Relaxed structures from a DFT study of the etch step (*O)3Si(CH3) + HCl(g) → (*O)3SiCl + CH4(g) (HCl replacing CH3) on α-cristobalite SiO2(101) with 4.9 single silanols per nm²

They can include metastable forms, forms that only their symmetry keeps from distorting, and reference structures, such as a clean host or a free molecule. Many lattices were held, and may come from another functional. Learned potentials proposed many of the starting structures, and made any amorphous part.

A slab (1 C, 1 Cl, 19 H, 63 O and 32 Si atoms), relaxed in r2SCAN+rVV10 with the first 40 atoms held:
116
Lattice="12.8567 0 0 -2.0524 12.6918 0 0 0 25" pbc="T T F"
H 7.08 2.814 6
H 3.353 5.987 6
H -0.375 9.16 6
H 8.755 12.333 6
H 1.73 0.184 6.474
H 10.859 3.357 6.474
H 7.132 6.53 6.474
H 3.405 9.703 6.474
O 5.86 1.102 7.332
O 2.133 4.275 7.332
O 11.262 7.448 7.332
O 7.535 10.621 7.332
Si 6.589 2.542 7.355
Si 2.862 5.715 7.355
Si -0.866 8.888 7.355
Si 8.264 12.061 7.355
Si 2.254 0.295 7.843
O 9.267 0.518 7.774
Si 11.383 3.467 7.843
O 5.539 3.691 7.774
Si 7.656 6.64 7.843
O 1.812 6.864 7.774
Si 3.929 9.813 7.843
O 10.941 10.037 7.774
O 0 2.816 7.898
O 9.129 5.989 7.898
O 5.402 9.162 7.898
O 1.675 12.335 7.898
Si 5.232 0.017 8.345
O 2.383 1.84 8.29
Si 1.505 3.19 8.345
O 11.512 5.013 8.29
Si 10.634 6.363 8.345
O 7.785 8.186 8.29
Si 6.907 9.536 8.345
O 4.058 11.358 8.29
O 7.806 2.577 8.414
O 4.078 5.75 8.414
O 0.351 8.923 8.414
O 9.481 12.096 8.414
Si 9.107 1.72 8.848
Si 5.383 4.894 8.845
O 10.408 2.677 8.865
O 6.68 5.853 8.865
Si 1.65 8.066 8.858
O 2.954 9.02 8.865
Si 10.776 11.239 8.851
O -0.772 12.188 8.868
O 5.261 0.629 9.838
O 1.538 3.809 9.837
O 10.659 7.008 9.821
O 6.908 10.175 9.827
O 8.914 1.145 10.341
O 5.23 4.284 10.334
O 10.524 10.681 10.344
O 1.452 7.507 10.362
O 0.077 2.121 11.229
O 9.153 5.364 11.213
Si 4.607 0.399 11.293
Si 0.862 3.538 11.274
Si 9.973 6.764 11.254
O 5.432 8.575 11.293
Si 6.246 9.976 11.285
O 1.741 11.69 11.299
O 3.59 1.627 11.591
O -0.157 4.745 11.609
O 8.967 7.976 11.591
O 5.272 11.212 11.631
Si 9.399 1.38 11.867
Si 5.684 4.555 11.861
Si 1.919 7.694 11.906
Si 11.046 10.843 11.867
O -0.343 10.198 11.993
O 10.856 0.727 12.107
O 3.394 7.079 12.128
O 9.552 2.955 12.205
O 7.138 3.921 12.214
O 5.8 6.126 12.171
O 2.014 9.249 12.333
O -1.669 12.402 12.297
O 5.743 0.433 12.44
Si 12.4 1.089 12.368
O 2 3.52 12.429
Si 8.704 4.316 12.368
O 11.134 6.742 12.38
Si 4.935 7.48 12.385
O 7.43 9.971 12.391
Si 1.168 10.622 12.385
Si 3.384 2.744 12.745
Si -0.401 5.882 12.741
Si 8.732 9.087 12.749
O 8.328 0.682 12.842
O 4.616 3.79 12.809
O 0.87 6.875 12.832
O 10.018 10.065 12.845
Si 5.049 12.299 12.833
O -0.269 1.796 13.829
O 8.959 4.987 13.83
O 5.125 8.04 13.891
O 1.291 11.231 13.882
H 1.15 12.175 14.016
H 6.565 2.816 14.145
O 3.21 2.002 14.188
H 9.874 4.958 14.151
O -0.77 5.162 14.158
H 6.03 8.168 14.204
O 8.374 8.36 14.16
H 0.573 1.651 14.274
H -0.398 4.286 14.315
H 8.741 7.483 14.322
H 4.094 10.752 14.464
C 4.895 11.496 14.469
H 5.829 10.988 14.729
H 3.969 2.077 14.784
H 4.681 12.233 15.245
Cl 6.323 2.496 15.37

A slab (1 C, 1 Cl, 19 H, 63 O and 32 Si atoms), relaxed in r2SCAN+rVV10 with the first 40 atoms held:
116
Lattice="12.8567 0 0 -2.0524 12.6918 0 0 0 25" pbc="T T F"
H 7.08 2.814 6
H 3.353 5.987 6
H -0.375 9.16 6
H 8.755 12.333 6
H 1.73 0.184 6.474
H 10.859 3.357 6.474
H 7.132 6.53 6.474
H 3.405 9.703 6.474
O 5.86 1.102 7.332
O 2.133 4.275 7.332
O 11.262 7.448 7.332
O 7.535 10.621 7.332
Si 6.589 2.542 7.355
Si 2.862 5.715 7.355
Si -0.866 8.888 7.355
Si 8.264 12.061 7.355
Si 2.254 0.295 7.843
O 9.267 0.518 7.774
Si 11.383 3.467 7.843
O 5.539 3.691 7.774
Si 7.656 6.64 7.843
O 1.812 6.864 7.774
Si 3.929 9.813 7.843
O 10.941 10.037 7.774
O 0 2.816 7.898
O 9.129 5.989 7.898
O 5.402 9.162 7.898
O 1.675 12.335 7.898
Si 5.232 0.017 8.345
O 2.383 1.84 8.29
Si 1.505 3.19 8.345
O 11.512 5.013 8.29
Si 10.634 6.363 8.345
O 7.785 8.186 8.29
Si 6.907 9.536 8.345
O 4.058 11.358 8.29
O 7.806 2.577 8.414
O 4.078 5.75 8.414
O 0.351 8.923 8.414
O 9.481 12.096 8.414
Si 9.107 1.721 8.846
Si 5.379 4.891 8.85
O 10.41 2.676 8.865
O 6.68 5.849 8.865
Si 1.651 8.065 8.861
O 2.954 9.022 8.865
Si 10.775 11.238 8.851
O -0.772 12.188 8.868
O 5.264 0.633 9.837
O 1.545 3.815 9.833
O 10.672 7.018 9.816
O 6.902 10.172 9.83
O 8.914 1.147 10.342
O 5.205 4.282 10.337
O 10.518 10.681 10.344
O 1.469 7.508 10.368
O 0.126 2.106 11.231
O 9.211 5.341 11.195
Si 4.617 0.388 11.289
Si 0.889 3.535 11.276
Si 10.001 6.754 11.252
O 5.468 8.547 11.314
Si 6.275 9.948 11.299
O 1.783 11.666 11.304
O 3.589 1.596 11.613
O -0.148 4.723 11.623
O 8.982 7.953 11.601
O 5.286 11.178 11.662
Si 9.437 1.377 11.855
Si 5.707 4.524 11.858
Si 1.941 7.685 11.915
O -0.323 10.179 11.947
Si 11.065 10.826 11.86
O 10.891 0.715 12.068
O 7.175 3.904 12.115
O 3.416 7.072 12.137
O 9.588 2.943 12.216
O 5.812 6.092 12.19
Si 8.721 4.301 12.344
O -1.642 12.382 12.301
O 5.779 0.439 12.419
Si 12.434 1.072 12.358
O 2.043 3.537 12.415
O 11.163 6.741 12.377
Si 4.96 7.452 12.406
O 2.025 9.238 12.352
O 7.468 9.964 12.388
Si 1.176 10.608 12.383
Si 3.407 2.734 12.748
Si -0.382 5.87 12.746
O 8.378 0.653 12.836
O 4.661 3.747 12.827
O 0.895 6.852 12.831
Si 8.761 9.069 12.756
O 10.052 10.041 12.846
Si 5.08 12.324 12.784
O -0.255 1.783 13.82
O 8.947 4.987 13.805
O 5.155 8.004 13.912
O 1.235 11.239 13.872
H 1.159 12.192 13.99
H 9.856 4.959 14.14
O 3.195 1.972 14.181
O -0.749 5.162 14.169
H 6.053 8.199 14.209
O 8.403 8.347 14.168
H 0.557 1.59 14.301
H -0.398 4.276 14.317
H 8.732 7.452 14.311
Cl 4.861 11.504 14.618
H 3.814 2.174 14.887
H 1.478 7.497 15.321
H 1.831 9.24 15.411
H 3.138 8.059 15.629
C 2.083 8.259 15.813
H 1.884 8.242 16.884

A slab (1 C, 1 Cl, 19 H, 63 O and 32 Si atoms), relaxed in r2SCAN+rVV10 with the first 40 atoms held:
116
Lattice="12.8567 0 0 -2.0524 12.6918 0 0 0 25" pbc="T T F"
H 7.08 2.814 6
H 3.353 5.987 6
H -0.375 9.16 6
H 8.755 12.333 6
H 1.73 0.184 6.474
H 10.859 3.357 6.474
H 7.132 6.53 6.474
H 3.405 9.703 6.474
O 5.86 1.102 7.332
O 2.133 4.275 7.332
O 11.262 7.448 7.332
O 7.535 10.621 7.332
Si 6.589 2.542 7.355
Si 2.862 5.715 7.355
Si -0.866 8.888 7.355
Si 8.264 12.061 7.355
Si 2.254 0.295 7.843
O 9.267 0.518 7.774
Si 11.383 3.467 7.843
O 5.539 3.691 7.774
Si 7.656 6.64 7.843
O 1.812 6.864 7.774
Si 3.929 9.813 7.843
O 10.941 10.037 7.774
O 0 2.816 7.898
O 9.129 5.989 7.898
O 5.402 9.162 7.898
O 1.675 12.335 7.898
Si 5.232 0.017 8.345
O 2.383 1.84 8.29
Si 1.505 3.19 8.345
O 11.512 5.013 8.29
Si 10.634 6.363 8.345
O 7.785 8.186 8.29
Si 6.907 9.536 8.345
O 4.058 11.358 8.29
O 7.806 2.577 8.414
O 4.078 5.75 8.414
O 0.351 8.923 8.414
O 9.481 12.096 8.414
Si 9.105 1.721 8.846
Si 5.38 4.892 8.849
Si 10.775 11.237 8.849
O 10.41 2.673 8.865
O 6.681 5.85 8.865
Si 1.65 8.067 8.86
O 2.954 9.021 8.866
O -0.773 12.188 8.869
O 5.279 0.628 9.838
O 1.545 3.797 9.841
O 10.674 7.014 9.819
O 6.911 10.174 9.829
O 8.886 1.15 10.335
O 5.204 4.294 10.339
O 10.528 10.66 10.337
O 1.455 7.531 10.376
O 9.228 5.323 11.198
Si 4.623 0.387 11.284
O 0.086 2.15 11.286
Si 0.896 3.551 11.295
Si 10.002 6.744 11.255
O 5.456 8.537 11.273
Si 6.256 9.945 11.285
O 1.752 11.677 11.278
O 3.606 1.605 11.594
O -0.112 4.77 11.617
O 8.969 7.934 11.599
O 5.267 11.163 11.652
Si 9.405 1.356 11.852
Si 5.699 4.532 11.863
Si 1.926 7.712 11.92
Si 11.03 10.83 11.863
O 10.863 0.686 12.024
O -0.354 10.184 12.011
O 7.17 3.918 12.116
O 3.399 7.097 12.137
O 9.571 2.921 12.23
O 5.797 6.102 12.205
Si 8.721 4.289 12.346
O -1.679 12.387 12.279
O 5.74 0.378 12.45
Si 12.392 1.075 12.367
O 2.057 3.551 12.428
O 11.159 6.749 12.386
Si 4.949 7.466 12.387
O 2.012 9.27 12.364
O 7.435 9.936 12.394
Si 1.151 10.634 12.361
Si 3.414 2.722 12.745
O 8.351 0.637 12.832
O 4.649 3.76 12.823
Si -0.376 5.892 12.755
Si 8.737 9.051 12.752
O 10.015 10.04 12.84
Si 5.063 12.272 12.835
O 0.883 6.9 12.856
O -0.284 1.757 13.834
O 8.947 4.986 13.806
O 1.172 11.348 13.843
O 5.142 8.06 13.881
H 1.566 12.229 13.923
O 3.291 1.865 14.127
H 9.855 4.952 14.142
O -0.733 5.155 14.166
H 6.05 8.173 14.195
O 8.393 8.324 14.167
H -0.384 4.265 14.294
H 8.709 7.421 14.289
H 0.007 1.15 14.533
H 4.119 10.748 14.506
C 4.902 11.511 14.493
H 5.84 11.03 14.784
H -0.21 11.67 14.88
H 3.132 2.319 14.958
H 4.663 12.269 15.245
Cl -1.148 12.033 15.729

A slab (1 C, 1 Cl, 19 H, 63 O and 32 Si atoms), relaxed in r2SCAN+rVV10 with the first 40 atoms held:
116
Lattice="12.8567 0 0 -2.0524 12.6918 0 0 0 25" pbc="T T F"
H 7.08 2.814 6
H 3.353 5.987 6
H -0.375 9.16 6
H 8.755 12.333 6
H 1.73 0.184 6.474
H 10.859 3.357 6.474
H 7.132 6.53 6.474
H 3.405 9.703 6.474
O 5.86 1.102 7.332
O 2.133 4.275 7.332
O 11.262 7.448 7.332
O 7.535 10.621 7.332
Si 6.589 2.542 7.355
Si 2.862 5.715 7.355
Si -0.866 8.888 7.355
Si 8.264 12.061 7.355
Si 2.254 0.295 7.843
O 9.267 0.518 7.774
Si 11.383 3.467 7.843
O 5.539 3.691 7.774
Si 7.656 6.64 7.843
O 1.812 6.864 7.774
Si 3.929 9.813 7.843
O 10.941 10.037 7.774
O 0 2.816 7.898
O 9.129 5.989 7.898
O 5.402 9.162 7.898
O 1.675 12.335 7.898
Si 5.232 0.017 8.345
O 2.383 1.84 8.29
Si 1.505 3.19 8.345
O 11.512 5.013 8.29
Si 10.634 6.363 8.345
O 7.785 8.186 8.29
Si 6.907 9.536 8.345
O 4.058 11.358 8.29
O 7.806 2.577 8.414
O 4.078 5.75 8.414
O 0.351 8.923 8.414
O 9.481 12.096 8.414
Si 5.372 4.891 8.844
Si 9.107 1.721 8.851
O 10.41 2.677 8.865
O 6.682 5.84 8.87
Si 1.652 8.066 8.853
O 2.954 9.022 8.866
Si 10.777 11.238 8.85
O -0.772 12.188 8.867
O 5.289 0.632 9.834
O 1.535 3.834 9.825
O 10.686 6.984 9.833
O 6.917 10.171 9.831
O 8.922 1.156 10.349
O 5.121 4.294 10.326
O 10.545 10.666 10.342
O 1.472 7.504 10.357
Si 4.661 0.375 11.292
O 0.19 2.115 11.264
Si 0.919 3.56 11.287
O 9.257 5.319 11.269
Si 10.057 6.726 11.293
O 5.554 8.477 11.288
Si 6.3 9.917 11.3
O 1.801 11.662 11.278
O 3.627 1.58 11.604
O 9.036 7.93 11.627
O -0.123 4.732 11.664
O 5.277 11.101 11.689
Si 5.696 4.476 11.821
Si 9.441 1.346 11.872
O 7.16 3.814 11.939
Si 1.981 7.682 11.886
Si 11.085 10.83 11.858
O -0.3 10.174 11.978
O 10.92 0.728 12.051
O 3.455 7.06 12.079
O 5.828 6.025 12.231
O 9.553 2.907 12.29
Si 8.668 4.256 12.332
O 2.08 9.24 12.321
Si 1.214 10.6 12.342
O -1.623 12.383 12.28
O 5.806 0.396 12.428
Si 12.458 1.078 12.37
O 2.119 3.597 12.378
O 11.215 6.717 12.418
Si 5 7.411 12.381
O 7.498 9.937 12.39
Si 3.404 2.697 12.747
O 8.415 0.567 12.834
Si -0.305 5.878 12.804
O 0.946 6.897 12.839
Si 8.799 9.057 12.765
Si 5.093 12.245 12.844
O 4.715 3.669 12.852
O 10.081 10.043 12.851
O -0.273 1.747 13.848
O 8.742 4.986 13.788
O 1.324 11.354 13.792
O 5.159 8.001 13.882
H 0.618 1.845 14.208
O 3.107 1.988 14.18
H 6.059 8.136 14.207
O 8.452 8.345 14.187
H 3.402 1.073 14.275
O -0.419 5.229 14.279
H 8.821 7.465 14.331
H 5.781 3.175 14.365
H 11.996 4.378 14.357
H 8.29 4.515 14.503
H 4.125 10.75 14.518
C 4.908 11.513 14.512
H 1.143 10.829 14.576
H 5.843 11.038 14.824
H 4.655 12.283 15.246
Cl 6.635 2.886 15.302

A slab (1 C, 1 Cl, 19 H, 63 O and 32 Si atoms), relaxed in r2SCAN+rVV10 with the first 40 atoms held:
116
Lattice="12.8567 0 0 -2.0524 12.6918 0 0 0 25" pbc="T T F"
H 7.08 2.814 6
H 3.353 5.987 6
H -0.375 9.16 6
H 8.755 12.333 6
H 1.73 0.184 6.474
H 10.859 3.357 6.474
H 7.132 6.53 6.474
H 3.405 9.703 6.474
O 5.86 1.102 7.332
O 2.133 4.275 7.332
O 11.262 7.448 7.332
O 7.535 10.621 7.332
Si 6.589 2.542 7.355
Si 2.862 5.715 7.355
Si -0.866 8.888 7.355
Si 8.264 12.061 7.355
Si 2.254 0.295 7.843
O 9.267 0.518 7.774
Si 11.383 3.467 7.843
O 5.539 3.691 7.774
Si 7.656 6.64 7.843
O 1.812 6.864 7.774
Si 3.929 9.813 7.843
O 10.941 10.037 7.774
O 0 2.816 7.898
O 9.129 5.989 7.898
O 5.402 9.162 7.898
O 1.675 12.335 7.898
Si 5.232 0.017 8.345
O 2.383 1.84 8.29
Si 1.505 3.19 8.345
O 11.512 5.013 8.29
Si 10.634 6.363 8.345
O 7.785 8.186 8.29
Si 6.907 9.536 8.345
O 4.058 11.358 8.29
O 7.806 2.577 8.414
O 4.078 5.75 8.414
O 0.351 8.923 8.414
O 9.481 12.096 8.414
Si 5.379 4.893 8.847
Si 10.776 11.238 8.85
Si 9.109 1.721 8.851
O 10.41 2.679 8.864
O 6.681 5.848 8.867
Si 1.649 8.065 8.853
O 2.953 9.02 8.867
O -0.772 12.189 8.868
O 5.244 0.62 9.845
O 1.54 3.84 9.819
O 10.674 7.018 9.816
O 6.912 10.17 9.83
O 5.192 4.298 10.341
O 1.446 7.486 10.349
O 10.538 10.664 10.34
O 8.941 1.158 10.353
O 0.164 2.118 11.235
O 9.208 5.346 11.197
Si 4.627 0.403 11.32
Si 0.891 3.564 11.264
Si 9.998 6.759 11.251
O 5.454 8.556 11.296
Si 6.261 9.963 11.291
O 1.758 11.694 11.349
O 3.62 1.632 11.641
O -0.163 4.737 11.61
O 8.977 7.958 11.591
O 5.282 11.19 11.647
Si 9.443 1.384 11.878
Si 5.706 4.545 11.852
Si 1.932 7.663 11.885
Si 11.061 10.83 11.862
O -0.33 10.17 12.002
O 10.914 0.762 12.11
O 7.169 3.922 12.119
O 3.406 7.046 12.093
O 9.576 2.955 12.242
O 5.813 6.111 12.201
O 2.036 9.22 12.307
O -1.641 12.385 12.276
O 5.79 0.439 12.437
Si 12.467 1.092 12.371
O 2.065 3.624 12.379
Si 8.717 4.314 12.352
O 11.157 6.753 12.38
Si 4.939 7.462 12.38
O 7.447 9.954 12.395
Si 1.184 10.591 12.382
Si -0.391 5.874 12.744
O 8.394 0.642 12.842
Si 3.382 2.774 12.761
O 4.681 3.757 12.848
O 0.89 6.858 12.831
Si 8.749 9.069 12.751
O 10.034 10.052 12.842
Si 5.087 12.299 12.836
O -0.162 1.784 13.832
O 8.926 5.027 13.804
O 5.078 8.037 13.888
O 1.312 11.263 13.859
H 0.733 1.716 14.192
O 3.039 2.143 14.218
H 9.82 4.962 14.172
O -0.752 5.163 14.165
H 5.972 8.194 14.218
O 8.413 8.334 14.163
H -0.387 4.285 14.324
H 8.697 7.417 14.262
H 5.791 3.111 14.36
H 4.228 10.668 14.441
C 4.935 11.501 14.478
H 1.199 10.689 14.62
H 3.706 1.601 14.653
H 5.906 11.104 14.788
H 4.599 12.215 15.232
Cl 6.269 2.487 15.386

A slab (1 C, 1 Cl, 19 H, 63 O and 32 Si atoms), relaxed in r2SCAN+rVV10 with the first 40 atoms held:
116
Lattice="12.8567 0 0 -2.0524 12.6918 0 0 0 25" pbc="T T F"
H 7.08 2.814 6
H 3.353 5.987 6
H -0.375 9.16 6
H 8.755 12.333 6
H 1.73 0.184 6.474
H 10.859 3.357 6.474
H 7.132 6.53 6.474
H 3.405 9.703 6.474
O 5.86 1.102 7.332
O 2.133 4.275 7.332
O 11.262 7.448 7.332
O 7.535 10.621 7.332
Si 6.589 2.542 7.355
Si 2.862 5.715 7.355
Si -0.866 8.888 7.355
Si 8.264 12.061 7.355
Si 2.254 0.295 7.843
O 9.267 0.518 7.774
Si 11.383 3.467 7.843
O 5.539 3.691 7.774
Si 7.656 6.64 7.843
O 1.812 6.864 7.774
Si 3.929 9.813 7.843
O 10.941 10.037 7.774
O 0 2.816 7.898
O 9.129 5.989 7.898
O 5.402 9.162 7.898
O 1.675 12.335 7.898
Si 5.232 0.017 8.345
O 2.383 1.84 8.29
Si 1.505 3.19 8.345
O 11.512 5.013 8.29
Si 10.634 6.363 8.345
O 7.785 8.186 8.29
Si 6.907 9.536 8.345
O 4.058 11.358 8.29
O 7.806 2.577 8.414
O 4.078 5.75 8.414
O 0.351 8.923 8.414
O 9.481 12.096 8.414
Si 9.111 1.721 8.85
Si 10.772 11.24 8.844
O 10.41 2.68 8.864
Si 5.379 4.89 8.854
O 6.68 5.848 8.866
Si 1.651 8.066 8.857
O 2.954 9.021 8.866
O -0.771 12.183 8.871
O 5.251 0.62 9.849
O 1.531 3.836 9.819
O 10.68 7.017 9.816
O 6.923 10.161 9.832
O 8.96 1.143 10.348
O 5.197 4.291 10.345
O 10.481 10.683 10.331
O 1.458 7.515 10.366
O 0.199 2.069 11.234
O 9.242 5.308 11.183
Si 4.647 0.356 11.324
Si 0.903 3.531 11.266
Si 10.015 6.729 11.25
O 5.51 8.5 11.294
Si 6.289 9.921 11.295
O 1.813 11.622 11.303
O -0.165 4.685 11.636
O 8.98 7.912 11.604
O 3.609 1.543 11.695
O 5.295 11.135 11.656
Si 11.05 10.797 11.833
Si 9.468 1.357 11.872
Si 5.711 4.493 11.871
Si 1.945 7.656 11.908
O -0.334 10.138 11.861
O 10.941 0.728 12.111
O 7.191 3.885 12.089
O 3.427 7.058 12.099
O 9.601 2.924 12.245
O 5.813 6.057 12.24
Si 8.732 4.281 12.337
Si 1.152 10.556 12.324
O -1.614 12.338 12.317
Si 12.492 1.06 12.38
O 2.086 3.59 12.362
O 11.179 6.731 12.373
Si 4.97 7.428 12.392
O 2.024 9.208 12.382
O 7.481 9.932 12.393
O 5.804 0.371 12.45
O 8.414 0.609 12.827
Si 3.392 2.731 12.779
O 4.69 3.691 12.841
Si -0.379 5.844 12.751
O 0.912 6.814 12.828
Si 8.768 9.03 12.757
O 10.066 10.001 12.837
Si 5.118 12.253 12.836
O -0.136 1.755 13.837
O 8.938 4.998 13.79
O 1.089 11.222 13.83
O 5.119 8.029 13.889
H 0.339 11.822 13.938
H 0.782 1.81 14.148
H 9.837 4.951 14.147
O 2.956 2.126 14.224
O -0.758 5.16 14.18
H 6.014 8.144 14.232
O 8.429 8.31 14.174
H 8.713 7.393 14.282
H -0.378 4.295 14.372
H 4.233 10.716 14.535
C 5.02 11.473 14.489
H 5.969 10.974 14.705
H 3.572 1.651 14.803
H 1.954 11.908 15.279
H 4.841 12.213 15.271
Cl 4.218 0.03 16.278

A slab (1 Cl, 15 H, 63 O and 32 Si atoms), relaxed in r2SCAN+rVV10 with the first 40 atoms held:
111
Lattice="12.8567 0 0 -2.0524 12.6918 0 0 0 25" pbc="T T F"
H 7.08 2.814 6
H 3.353 5.987 6
H -0.375 9.16 6
H 8.755 12.333 6
H 1.73 0.184 6.474
H 10.859 3.357 6.474
H 7.132 6.53 6.474
H 3.405 9.703 6.474
O 5.86 1.102 7.332
O 2.133 4.275 7.332
O 11.262 7.448 7.332
O 7.535 10.621 7.332
Si 6.589 2.542 7.355
Si 2.862 5.715 7.355
Si -0.866 8.888 7.355
Si 8.264 12.061 7.355
Si 2.254 0.295 7.843
O 9.267 0.518 7.774
Si 11.383 3.467 7.843
O 5.539 3.691 7.774
Si 7.656 6.64 7.843
O 1.812 6.864 7.774
Si 3.929 9.813 7.843
O 10.941 10.037 7.774
O 0 2.816 7.898
O 9.129 5.989 7.898
O 5.402 9.162 7.898
O 1.675 12.335 7.898
Si 5.232 0.017 8.345
O 2.383 1.84 8.29
Si 1.505 3.19 8.345
O 11.512 5.013 8.29
Si 10.634 6.363 8.345
O 7.785 8.186 8.29
Si 6.907 9.536 8.345
O 4.058 11.358 8.29
O 7.806 2.577 8.414
O 4.078 5.75 8.414
O 0.351 8.923 8.414
O 9.481 12.096 8.414
Si 9.107 1.721 8.846
Si 5.38 4.892 8.849
O 10.41 2.675 8.865
O 6.68 5.85 8.866
Si 1.65 8.065 8.859
O 2.955 9.021 8.866
Si 10.776 11.238 8.851
O -0.772 12.188 8.868
O 5.263 0.631 9.838
O 1.549 3.817 9.832
O 10.675 7.019 9.815
O 6.902 10.17 9.831
O 8.917 1.147 10.341
O 5.204 4.287 10.338
O 10.523 10.681 10.345
O 1.457 7.504 10.363
O 0.132 2.106 11.229
O 9.213 5.345 11.197
Si 4.619 0.386 11.293
Si 0.892 3.537 11.274
Si 10.004 6.757 11.253
O 5.471 8.548 11.322
Si 6.278 9.947 11.302
O 1.785 11.665 11.311
O 3.591 1.595 11.616
O -0.144 4.725 11.619
O 8.986 7.955 11.603
O 5.291 11.179 11.664
Si 9.442 1.381 11.854
Si 5.708 4.527 11.859
Si 1.938 7.677 11.906
Si 11.069 10.827 11.861
O -0.319 10.179 11.953
O 10.896 0.719 12.07
O 7.177 3.907 12.113
O 3.413 7.059 12.108
O 9.591 2.947 12.215
O 5.814 6.094 12.2
Si 8.723 4.304 12.343
O 2.029 9.229 12.344
O -1.637 12.384 12.298
O 5.782 0.438 12.421
Si 12.439 1.074 12.357
O 2.046 3.539 12.413
O 11.168 6.744 12.376
Si 4.951 7.45 12.405
O 7.472 9.967 12.39
Si 1.182 10.6 12.387
Si 3.409 2.736 12.748
Si -0.38 5.869 12.746
O 8.383 0.659 12.834
O 4.663 3.748 12.827
O 0.899 6.849 12.835
Si 8.765 9.071 12.76
O 10.055 10.045 12.848
Si 5.087 12.328 12.783
O -0.247 1.783 13.82
O 8.946 4.99 13.806
O 5.105 8.002 13.914
O 1.255 11.216 13.882
H 1.171 12.166 14.009
H 9.854 4.96 14.142
O 3.195 1.979 14.184
O -0.756 5.151 14.162
H 5.992 8.216 14.231
O 8.41 8.349 14.172
H 0.575 1.603 14.289
H -0.408 4.263 14.306
H 8.722 7.445 14.302
Cl 4.883 11.515 14.622
H 3.815 2.185 14.889
